Relaxed structures: Im-3m Li(110) on Fm-3m Co2FeSi(110)

8 cells of Li(110) on 3 of Co2FeSi(110), with [001] along [1-1-2]; the film is strained by −1.5% and −1.5% in the plane and +0.9% along its normal. The learned potential PET-MAD placed the film on the substrate, for up to three pairs of terminations. DFT then relaxed up to 6 Å on each side of the interface, with the rest of the substrate held and the rest of the film rigid, and the same atoms of each slab alone.

The interface (Co36Fe18Li40Si18), relaxed in r2SCAN+rVV10:
112
Lattice="3.9508 5.5873 0 -7.9016 5.5873 0 0 0 35.84" pbc="T T F"
Co 0 1.397 6.953
Fe -1.975 2.794 6.953
Fe 1.975 2.794 6.953
Co -3.951 4.19 6.953
Co 0 4.19 6.953
Si -5.926 5.587 6.953
Si -1.975 5.587 6.953
Si 1.975 5.587 6.953
Co -3.951 6.984 6.953
Co 0 6.984 6.953
Fe -1.975 8.381 6.953
Co -3.951 9.778 6.953
Fe 0 0 8.928
Co -1.975 1.397 8.928
Si -3.951 2.794 8.928
Si 0 2.794 8.928
Co -5.926 4.19 8.928
Co -1.975 4.19 8.928
Co 1.975 4.19 8.928
Fe -3.951 5.587 8.928
Fe 0 5.587 8.928
Co -5.926 6.984 8.928
Co -1.975 6.984 8.928
Si -3.951 8.381 8.928
Co 0 1.397 10.903
Fe -1.975 2.794 10.903
Fe 1.975 2.794 10.903
Co -3.951 4.19 10.903
Co 0 4.19 10.903
Si -5.926 5.587 10.903
Si -1.975 5.587 10.903
Si 1.975 5.587 10.903
Co -3.951 6.984 10.903
Co 0 6.984 10.903
Fe -1.975 8.381 10.903
Co -3.951 9.778 10.903
Si -0.005 2.798 12.881
Co -5.923 4.196 12.857
Co -1.98 4.2 12.868
Co 1.973 4.201 12.859
Fe -3.953 5.59 12.877
Fe 0 5.588 12.882
Co -5.93 6.979 12.858
Co -1.974 6.974 12.859
Co 1.979 6.975 12.868
Si -3.951 8.381 12.873
Si 0.004 8.377 12.881
Fe -3.95 11.172 12.877
Co -0.008 1.386 14.824
Fe 1.97 2.789 14.833
Co -3.946 4.202 14.824
Co -0.009 4.204 14.835
Co -3.956 6.984 14.822
Co 0.007 6.971 14.836
Fe -1.973 8.387 14.832
Co -3.949 9.779 14.823
Fe -1.977 2.794 14.868
Si -5.928 5.588 14.871
Si -1.975 5.587 14.887
Si 1.972 5.587 14.889
Co 1.968 4.144 16.724
Co -5.896 4.178 16.728
Co -5.959 6.996 16.731
Co -1.973 7.03 16.72
Co -1.952 1.395 16.78
Si -0.009 2.812 16.795
Co -2.002 4.192 16.78
Fe -3.952 5.623 16.845
Si -3.952 8.383 16.826
Si 0.004 8.364 16.801
Fe -3.953 11.141 16.846
Fe -0.002 5.591 16.9
Li 0.046 1.41 19.074
Li -0.891 4.091 19.083
Li -3.958 4.209 19.08
Li 2.044 4.511 19.138
Li -2.011 6.71 19.135
Li -4.944 7.085 19.08
Li 0.916 7.107 19.091
Li -2.924 9.712 19.077
Li -6.084 5.698 21.613
Li -0.146 5.699 21.641
Li 0.859 2.931 21.675
Li -2.123 2.962 21.659
Li -3.165 5.723 21.694
Li 2.832 5.788 21.693
Li -4.102 8.544 21.69
Li -1.133 8.473 21.667
Li -0.172 1.55 24.233
Li -4.123 4.343 24.233
Li -1.16 4.343 24.233
Li 1.803 4.343 24.233
Li -5.111 7.137 24.233
Li -2.148 7.137 24.233
Li 0.815 7.137 24.233
Li -3.136 9.931 24.233
Li -2.143 2.95 26.664
Li 0.82 2.95 26.664
Li -6.094 5.744 26.664
Li -3.131 5.744 26.664
Li -0.168 5.744 26.664
Li 2.796 5.744 26.664
Li -4.118 8.538 26.664
Li -1.155 8.538 26.664
Li -0.181 1.568 29.04
Li -4.132 4.362 29.04
Li -1.169 4.362 29.04
Li 1.794 4.362 29.04
Li -5.12 7.155 29.04
Li -2.157 7.155 29.04
Li 0.806 7.155 29.04
Li -3.144 9.949 29.04

The strained slab of Im-3m Li(110) alone (Li40), relaxed in r2SCAN+rVV10:
40
Lattice="3.9508 5.5873 0 -7.9016 5.5873 0 0 0 23.04" pbc="T T F"
Li -0.206 1.576 6.644
Li -4.157 4.369 6.644
Li -1.194 4.369 6.644
Li 1.77 4.369 6.644
Li -5.144 7.163 6.644
Li -2.181 7.163 6.644
Li 0.782 7.163 6.644
Li -3.169 9.957 6.644
Li -2.168 2.96 9.043
Li 0.795 2.96 9.043
Li -6.119 5.753 9.043
Li -3.156 5.753 9.043
Li -0.193 5.753 9.043
Li 2.77 5.753 9.043
Li -4.144 8.547 9.043
Li -1.181 8.547 9.043
Li -0.195 1.558 11.517
Li -4.146 4.352 11.517
Li -1.182 4.352 11.517
Li 1.781 4.352 11.517
Li -5.133 7.145 11.517
Li -2.17 7.145 11.517
Li 0.793 7.145 11.517
Li -3.158 9.939 11.517
Li -2.165 2.959 13.948
Li 0.798 2.959 13.948
Li -6.116 5.752 13.948
Li -3.153 5.752 13.948
Li -0.19 5.752 13.948
Li 2.773 5.752 13.948
Li -4.141 8.546 13.948
Li -1.178 8.546 13.948
Li -0.204 1.576 16.324
Li -4.154 4.37 16.324
Li -1.191 4.37 16.324
Li 1.772 4.37 16.324
Li -5.142 7.164 16.324
Li -2.179 7.164 16.324
Li 0.784 7.164 16.324
Li -3.167 9.957 16.324
